Relaxed structures: Fm-3m KF(100) on Fm-3m BaSe(100)

8 cells of KF(100) on 5 of BaSe(100), with [010] along [01-3]; the film is strained by −1.0% and −1.0% in the plane and +0.6% along its normal. The learned potential PET-MAD placed the film on the substrate, for up to three pairs of terminations. DFT then relaxed up to 6 Å on each side of the interface, with the rest of the substrate held and the rest of the film rigid, and the same atoms of each slab alone.

The interface (30 Ba, 56 F, 56 K and 30 Se atoms), relaxed in r2SCAN+rVV10:
172
Lattice="4.6734 9.3468 0 -9.3468 4.6734 0 0 0 50.4" pbc="T T F"
Se 0.002 0.005 7.365
Ba -2.334 2.34 7.387
Se -4.672 4.679 7.365
Se 0.002 4.679 7.365
Ba -7.008 7.014 7.387
Ba -2.334 7.014 7.387
Ba 2.339 7.014 7.387
Se -4.672 9.352 7.365
Se 0.002 9.352 7.365
Ba -2.334 11.687 7.387
Ba 0.003 0.005 10.617
Se -2.335 2.343 10.623
Ba -4.67 4.679 10.617
Ba 0.003 4.679 10.617
Se -7.008 7.017 10.623
Se -2.335 7.017 10.623
Se 2.338 7.017 10.623
Ba -4.67 9.352 10.617
Ba 0.003 9.352 10.617
Se -2.335 11.69 10.623
Se 0 0 13.938
Ba -2.337 2.337 13.938
Se -4.673 4.673 13.938
Se 0 4.673 13.938
Ba -7.01 7.01 13.938
Ba -2.337 7.01 13.938
Ba 2.337 7.01 13.938
Se -4.673 9.347 13.938
Se 0 9.347 13.938
Ba -2.337 11.684 13.938
Ba 0 0 17.242
Se -2.337 2.337 17.242
Ba -4.673 4.673 17.242
Ba 0 4.673 17.242
Se -7.01 7.01 17.242
Se -2.337 7.01 17.242
Se 2.337 7.01 17.242
Ba -4.673 9.347 17.242
Ba 0 9.347 17.242
Se -2.337 11.684 17.242
Se -4.677 4.672 20.513
Ba 2.333 7.009 20.499
Se 0.001 0.004 20.57
Ba -2.328 2.316 20.565
Se -0.01 4.666 20.567
Ba -7.027 7.027 20.563
Ba -2.322 7.021 20.563
Se -4.672 9.34 20.568
Se -0.01 9.351 20.569
Ba -2.36 11.668 20.565
Ba -4.679 4.671 23.642
Se 2.328 7.008 23.668
Se -2.361 2.347 23.876
Ba 0.076 4.668 23.889
Se -7 6.993 23.872
Se -2.358 6.991 23.871
Ba -0.012 9.258 23.891
Ba 4.582 9.347 23.892
Ba -4.68 9.428 23.891
Se -2.331 11.699 23.876
F 0.86 4.753 26.588
F 0.06 8.452 26.595
F 3.753 9.258 26.598
F -4.782 10.231 26.589
K 2.312 7.005 26.824
K -0.041 2.335 26.98
K -1.388 6.066 27.012
K -6.104 7.987 27.013
K -2.363 9.337 26.986
K 1.363 10.703 27.018
K -3.35 12.616 27.017
F -2.297 3.695 27.327
K -4.716 4.668 27.285
F -7.132 5.651 27.326
F -3.729 7.082 27.322
F -1.014 11.596 27.332
F 2.299 7.001 29.579
F -0.042 2.33 29.702
K 1.062 4.689 29.662
F -1.187 5.945 29.725
F -5.989 8.191 29.725
K -0.011 8.239 29.664
F -2.375 9.338 29.704
K 3.532 9.314 29.66
K -4.735 10.439 29.67
F 1.239 10.49 29.726
F -3.564 12.735 29.725
K -2.349 3.549 29.813
F -4.716 4.666 29.841
K -7.081 5.785 29.813
K -3.594 7.03 29.811
K -1.158 11.647 29.815
K -0.039 2.327 32.396
F -2.375 3.495 32.396
K -4.712 4.664 32.396
F 1.13 4.664 32.396
F -7.049 5.832 32.396
K -1.207 5.832 32.396
F -3.544 7 32.396
K 2.298 7 32.396
K -5.88 8.169 32.396
F -0.038 8.169 32.396
K -2.375 9.337 32.396
F 3.467 9.337 32.396
F -4.712 10.505 32.396
K 1.13 10.505 32.396
F -1.207 11.674 32.396
K -3.544 12.842 32.396
F -0.039 2.327 35.05
K -2.375 3.495 35.05
F -4.712 4.664 35.05
K 1.13 4.664 35.05
K -7.049 5.832 35.05
F -1.207 5.832 35.05
K -3.544 7 35.05
F 2.298 7 35.05
F -5.88 8.169 35.05
K -0.038 8.169 35.05
F -2.375 9.337 35.05
K 3.467 9.337 35.05
K -4.712 10.505 35.05
F 1.13 10.505 35.05
K -1.207 11.674 35.05
F -3.544 12.842 35.05
K -0.039 2.327 37.704
F -2.375 3.495 37.704
K -4.712 4.664 37.704
F 1.13 4.664 37.704
F -7.049 5.832 37.704
K -1.207 5.832 37.704
F -3.544 7 37.704
K 2.298 7 37.704
K -5.88 8.169 37.704
F -0.038 8.169 37.704
K -2.375 9.337 37.704
F 3.467 9.337 37.704
F -4.712 10.505 37.704
K 1.13 10.505 37.704
F -1.207 11.674 37.704
K -3.544 12.842 37.704
F -0.035 2.333 40.371
K -2.366 3.503 40.359
F -4.709 4.67 40.371
K 1.139 4.671 40.359
K -7.04 5.84 40.359
F -1.204 5.838 40.371
K -3.535 7.008 40.359
F 2.301 7.006 40.371
F -5.877 8.175 40.371
K -0.029 8.177 40.359
F -2.372 9.343 40.371
K 3.476 9.345 40.359
K -4.703 10.513 40.359
F 1.133 10.511 40.371
K -1.198 11.681 40.359
F -3.54 12.848 40.371
K -0.038 2.328 43.017
F -2.376 3.495 42.995
K -4.712 4.664 43.017
F 1.129 4.664 42.995
F -7.05 5.832 42.995
K -1.207 5.832 43.017
F -3.545 7 42.995
K 2.298 7.001 43.017
K -5.88 8.169 43.017
F -0.039 8.169 42.995
K -2.375 9.338 43.017
F 3.466 9.337 42.995
F -4.713 10.506 42.995
K 1.13 10.506 43.017
F -1.208 11.674 42.995
K -3.543 12.843 43.017

The strained slab of Fm-3m KF(100) alone (56 F and 56 K atoms), relaxed in r2SCAN+rVV10:
112
Lattice="4.6734 9.3468 0 -9.3468 4.6734 0 0 0 30.24" pbc="T T F"
K -0.043 2.326 7.149
K -4.713 4.664 7.15
F -2.381 3.493 7.176
F 1.127 4.662 7.175
F -7.053 5.832 7.173
K -1.208 5.829 7.157
F -3.546 7.001 7.175
K 2.297 7 7.152
K -5.881 8.167 7.154
F -0.043 8.165 7.177
K -2.374 9.338 7.15
F 3.46 9.333 7.179
F -4.714 10.505 7.173
K 1.128 10.502 7.157
F -1.211 11.673 7.175
K -3.544 12.841 7.153
F -0.048 2.325 9.805
K -2.382 3.495 9.819
F -4.72 4.663 9.807
K 1.122 4.66 9.816
K -7.054 5.829 9.82
F -1.212 5.831 9.808
K -3.553 6.999 9.819
F 2.291 6.997 9.806
F -5.886 8.168 9.806
K -0.043 8.164 9.821
F -2.381 9.334 9.806
K 3.461 9.335 9.818
K -4.716 10.502 9.819
F 1.12 10.504 9.807
K -1.214 11.671 9.817
F -3.55 12.841 9.808
K -0.041 2.324 12.47
F -2.378 3.492 12.47
K -4.715 4.661 12.47
F 1.127 4.661 12.47
F -7.052 5.829 12.47
K -1.21 5.829 12.47
F -3.546 6.997 12.47
K 2.295 6.997 12.47
K -5.883 8.166 12.47
F -0.041 8.166 12.47
K -2.378 9.334 12.47
F 3.464 9.334 12.47
F -4.715 10.502 12.47
K 1.127 10.502 12.47
F -1.21 11.671 12.47
K -3.546 12.839 12.47
F -0.041 2.324 15.124
K -2.378 3.492 15.124
F -4.715 4.661 15.124
K 1.127 4.661 15.124
K -7.052 5.829 15.124
F -1.21 5.829 15.124
K -3.546 6.997 15.124
F 2.295 6.997 15.124
F -5.883 8.166 15.124
K -0.041 8.166 15.124
F -2.378 9.334 15.124
K 3.464 9.334 15.124
K -4.715 10.502 15.124
F 1.127 10.502 15.124
K -1.21 11.671 15.124
F -3.546 12.839 15.124
K -0.041 2.324 17.778
F -2.378 3.492 17.778
K -4.715 4.661 17.778
F 1.127 4.661 17.778
F -7.052 5.829 17.778
K -1.21 5.829 17.778
F -3.546 6.997 17.778
K 2.295 6.997 17.778
K -5.883 8.166 17.778
F -0.041 8.166 17.778
K -2.378 9.334 17.778
F 3.464 9.334 17.778
F -4.715 10.502 17.778
K 1.127 10.502 17.778
F -1.21 11.671 17.778
K -3.546 12.839 17.778
F -0.038 2.33 20.445
K -2.369 3.5 20.433
F -4.712 4.667 20.445
K 1.136 4.668 20.433
K -7.043 5.837 20.433
F -1.207 5.835 20.445
K -3.537 7.005 20.433
F 2.299 7.003 20.445
F -5.88 8.172 20.445
K -0.032 8.174 20.433
F -2.375 9.34 20.445
K 3.473 9.342 20.433
K -4.706 10.51 20.433
F 1.13 10.508 20.445
K -1.201 11.678 20.433
F -3.543 12.845 20.445
K -0.041 2.325 23.091
F -2.379 3.493 23.069
K -4.715 4.661 23.091
F 1.126 4.661 23.069
F -7.053 5.829 23.069
K -1.21 5.83 23.091
F -3.547 6.997 23.069
K 2.296 6.998 23.091
K -5.883 8.166 23.091
F -0.042 8.166 23.069
K -2.378 9.335 23.091
F 3.463 9.334 23.069
F -4.716 10.503 23.069
K 1.127 10.503 23.091
F -1.211 11.671 23.069
K -3.546 12.84 23.091
